Relaxed structures: Pm-3m NdCd(110) on F-43m BeTe(110)

1 cell of NdCd(110) on 1 of BeTe(110), with [001] along [1-10]; the film is strained by +4.4% and +4.4% in the plane and −4.5% along its normal. The learned potential PET-MAD placed the film on the substrate, for up to three pairs of terminations. DFT then relaxed up to 6 Å on each side of the interface, with the rest of the substrate held and the rest of the film rigid, and the same atoms of each slab alone.

The interface (10 Be, 5 Cd, 5 Nd and 10 Te atoms), relaxed in r2SCAN+rVV10:
30
Lattice="3.9915 0 0 0 5.6448 0 0 0 44.8" pbc="T T F"
Te 0.005 1.301 6.901
Be 2.001 2.413 7.542
Be 0.002 0.013 8.982
Te 1.998 4.237 9.065
Te 0.002 1.399 11.029
Be 1.998 2.812 11.056
Be 0 0 13.026
Te 1.996 4.234 13.026
Te 0 1.411 15.021
Be 1.996 2.822 15.021
Be 0 0 17.017
Te 1.996 4.234 17.017
Te 0 1.411 19.013
Be 1.996 2.822 19.013
Te 1.996 4.231 20.985
Be 0 5.641 21.025
Be 1.997 2.796 22.922
Te 0.002 1.408 23.058
Te 1.994 4.252 24.874
Be 3.99 0.194 25.234
Nd 3.986 3.096 27.12
Cd 1.982 0.475 27.323
Cd 1.988 3.215 29.781
Nd 3.98 0.343 29.864
Cd 1.986 0.341 32.429
Nd 3.982 3.164 32.429
Nd 3.981 0.336 35.074
Cd 1.991 3.165 35.22
Cd 1.991 0.338 37.7
Nd 3.981 3.156 37.801

The strained slab of Pm-3m NdCd(110) alone (5 Cd and 5 Nd atoms), relaxed in r2SCAN+rVV10:
10
Lattice="3.9915 0 0 0 5.6448 0 0 0 24" pbc="T T F"
Cd 1.974 0.102 6.796
Nd 3.969 2.924 6.865
Nd 3.97 0.101 9.361
Cd 1.974 2.923 9.376
Cd 1.974 0.102 11.993
Nd 3.969 2.925 11.993
Nd 3.968 0.097 14.638
Cd 1.978 2.926 14.784
Cd 1.978 0.099 17.264
Nd 3.969 2.917 17.365
